Relaxed surfaces of Pt3Sn2Sb4 (Pm)

Miller indices refer to the conventional cell with roughly a = 8.6 Å, b = 3.9 Å, c = 13.0 Å, beta = 98.5°. A slab's termination, or an adsorbate's site, needn't be the most stable one. Unless it was free, the lattice is the bulk crystal's, which may come from another functional.

A (001) slab (6 Pt, 8 Sb and 4 Sn atoms), relaxed in r2SCAN with the first 6 atoms held:
18
Lattice="3.9702 0 0 0 8.4686 0 0 0 26.3584" pbc="T T F"
Sb 0 7.897 11.362
Sb 1.985 5.002 12.492
Pt 1.985 7.577 13.141
Pt 0 3.342 13.208
Sb 1.985 1.672 13.872
Sn 0 7.311 14.966
Sn 0 3.929 7.595
Sb 1.985 8.434 8.281
Pt 1.985 2.53 8.969
Pt 0 6.781 8.976
Sb 1.985 5.146 9.639
Sn 0 2.202 10.743
Sb 0 4.543 15.618
Sb 1.985 1.528 16.721
Pt 1.985 4.158 17.33
Pt 0 8.365 17.4
Sb 1.985 6.717 18.083
Sn 0 2.797 18.763

A (001) slab (12 Pt, 16 Sb and 8 Sn atoms), relaxed in r2SCAN with the first 14 atoms held:
36
Lattice="7.9404 0 0 0 8.4686 0 0 0 26.9472" pbc="T T F"
Sn 0 2.218 11.368
Sn 3.97 2.218 11.368
Sb 0 7.897 11.951
Sb 3.97 7.897 11.951
Sb 1.985 5.002 13.081
Sb 5.955 5.002 13.081
Pt 1.985 7.577 13.73
Pt 5.955 7.577 13.73
Pt 0 3.342 13.797
Pt 3.97 3.342 13.797
Sb 1.985 1.672 14.461
Sb 5.955 1.672 14.461
Sn 0 7.311 15.554
Sn 3.97 7.311 15.554
Sn 0 7.005 6.942
Sn 0 3.899 8.072
Sn 3.97 3.904 8.142
Sb 2.005 8.409 8.746
Sb 5.935 8.409 8.746
Pt 1.984 2.549 9.55
Pt 5.956 2.549 9.55
Pt 3.97 6.724 9.551
Pt 0 6.694 9.655
Sb 2.004 5.111 10.258
Sb 5.937 5.111 10.258
Sb 3.97 4.558 16.155
Sb 0 4.531 16.251
Sb 1.907 1.607 17.353
Sb 6.033 1.607 17.353
Pt 2.064 4.233 17.843
Pt 5.877 4.233 17.843
Pt 0 8.341 17.932
Pt 3.97 8.461 17.93
Sb 2.02 6.757 18.605
Sb 5.92 6.757 18.605
Sn 3.97 2.828 19.292

A (11-2) slab (24 Pt, 32 Sb and 16 Sn atoms), relaxed in r2SCAN with the first 36 atoms held:
72
Lattice="9.3531 0 0 4.5627 14.2485 0 0 0 25.2279" pbc="T T F"
Sb 6.894 13.177 10.336
Sn 1.05 2.37 10.354
Sb 7.011 3.655 10.369
Sb 5.731 7.128 10.371
Sb 11.619 8.393 10.359
Sb 10.35 11.885 10.357
Pt 4.663 4.77 11.023
Pt 9.329 4.763 11.021
Pt 4.598 9.47 11.034
Pt 9.274 9.53 11.003
Pt 9.238 14.233 11.027
Pt 13.894 14.241 11.013
Sb 6.994 1.1 11.676
Sn 3.598 2.393 11.686
Sb 2.298 5.837 11.692
Sn 8.256 7.152 11.691
Sb 6.919 10.618 11.667
Sn 12.868 11.863 11.696
Sb 0.646 0.574 13.532
Sn 8.718 4.016 13.55
Sb 5.326 5.301 13.565
Sb 4.045 8.774 13.567
Sb 9.934 10.039 13.555
Sb 8.664 13.531 13.553
Pt 2.99 1.631 14.223
Pt 7.646 1.638 14.209
Pt 2.978 6.416 14.219
Pt 7.644 6.409 14.217
Pt 12.265 11.116 14.23
Pt 7.589 11.176 14.199
Sb 5.308 2.746 14.872
Sn 1.913 4.039 14.881
Sb 9.966 7.483 14.888
Sn 6.571 8.798 14.887
Sb 5.234 12.264 14.863
Sn 11.182 13.509 14.892
Sb 7.294 5.556 7.112
Sb 11.901 10.3 7.113
Sb 8.518 11.597 7.144
Sb 8.654 2.118 7.194
Sb 3.886 6.855 7.182
Sn 2.636 0.783 7.476
Pt 6.377 3.201 7.925
Pt 10.979 7.947 7.922
Pt 6.244 12.607 7.914
Pt 10.861 12.556 7.947
Pt 1.586 3.152 7.95
Pt 6.223 7.808 7.961
Sn 5.368 0.781 8.437
Sb 3.965 4.268 8.404
Sn 9.831 5.577 8.441
Sb 8.577 9.013 8.391
Sn 5.106 10.233 8.422
Sb 13.22 13.731 8.394
Sb 2.353 0.947 16.84
Sb 8.266 2.207 16.825
Sn 6.917 5.669 16.767
Sb 3.595 6.936 16.854
Sb 11.653 10.436 16.856
Sb 8.213 11.698 16.853
Pt 1.3 3.318 17.314
Pt 5.869 3.303 17.332
Pt 5.957 8.09 17.318
Pt 10.564 8.086 17.319
Pt 5.826 12.847 17.307
Pt 10.592 12.8 17.332
Sn 5.006 0.891 17.848
Sn 9.616 5.68 17.751
Sn 4.957 10.443 17.842
Sb 3.593 4.35 18.109
Sb 8.267 9.092 18.087
Sb 12.898 13.856 18.092

A (20-1) slab (18 Pt, 24 Sb and 12 Sn atoms), relaxed in r2SCAN with the first 18 atoms held:
54
Lattice="3.9702 0 0 0 25.8896 0 0 0 26.1416" pbc="T T F"
Sb 1.985 8.325 11.311
Sb 1.985 16.921 11.284
Sb 1.985 25.571 11.287
Sn 0 2.616 12.433
Sn 0 11.214 12.435
Sn 0 19.834 12.455
Pt 0 0.008 13.042
Pt 1.985 4.347 13.069
Pt 0 8.607 13.088
Pt 1.985 12.962 13.067
Pt 0 17.226 13.055
Pt 1.985 21.56 13.078
Sb 0 6.021 13.749
Sb 0 14.642 13.725
Sn 0 23.291 13.703
Sb 1.985 0.287 14.806
Sb 1.985 17.585 14.826
Sb 1.985 8.942 14.858
Sb 1.985 3.63 7.56
Sb 1.985 12.146 7.618
Sb 1.985 20.869 7.589
Sn 0 7.617 8.28
Sn 0 16.259 8.259
Sn 0 24.881 8.273
Pt 1.985 0.759 8.861
Pt 0 4.994 8.944
Pt 1.985 9.381 8.854
Pt 0 13.617 8.937
Pt 1.985 18.035 8.879
Pt 0 22.259 8.967
Sb 0 2.386 9.578
Sn 0 10.992 9.632
Sb 0 19.648 9.599
Sb 1.985 5.526 10.638
Sb 1.985 14.124 10.609
Sb 1.985 22.771 10.668
Sb 1.985 3.086 15.468
Sb 1.985 11.735 15.473
Sb 1.985 20.387 15.476
Sn 0 6.214 16.546
Sn 0 23.498 16.536
Sn 0 14.895 16.555
Pt 0 3.547 17.164
Pt 0 12.237 17.155
Pt 1.985 16.588 17.245
Pt 0 20.825 17.174
Pt 1.985 7.839 17.273
Pt 1.985 25.187 17.258
Sb 0 0.953 17.915
Sn 0 9.61 17.857
Sb 0 18.24 17.945
Sb 1.985 5.007 18.499
Sb 1.985 13.58 18.51
Sb 1.985 22.288 18.51

A (101) slab (12 Pt, 16 Sb and 8 Sn atoms), relaxed in r2SCAN with the first 18 atoms held:
36
Lattice="3.9702 0 0 0 16.1615 0 0 0 26.0541" pbc="T T F"
Sb 1.985 3.971 10.484
Sb 1.985 9.331 10.479
Sb 1.985 14.702 10.493
Pt 0 10.89 11.35
Pt 0 0.098 11.39
Pt 0 5.518 11.403
Sb 1.985 1.69 12.246
Sb 1.985 7.093 12.276
Sb 1.985 12.425 12.262
Sb 0 4.374 13.814
Sn 0 9.732 13.778
Sb 0 15.124 13.806
Pt 1.985 2.78 14.668
Pt 1.985 8.145 14.71
Pt 1.985 13.544 14.678
Sn 0 1.186 15.592
Sn 0 6.563 15.638
Sn 0 11.941 15.618
Sb 0 9.681 6.87
Sb 0 14.892 6.977
Sn 0 4.274 7.409
Pt 1.985 8.404 8.104
Pt 1.985 13.642 8.144
Pt 1.985 2.76 8.194
Sn 0 1.013 8.824
Sn 0 11.876 8.776
Sn 0 6.758 8.928
Sb 1.985 3.688 17.197
Sb 1.985 9.046 17.232
Sb 1.985 14.443 17.196
Pt 0 5.325 17.917
Pt 0 10.714 17.905
Pt 0 16.112 17.872
Sb 1.985 1.38 18.904
Sb 1.985 12.145 18.918
Sb 1.985 6.759 18.969
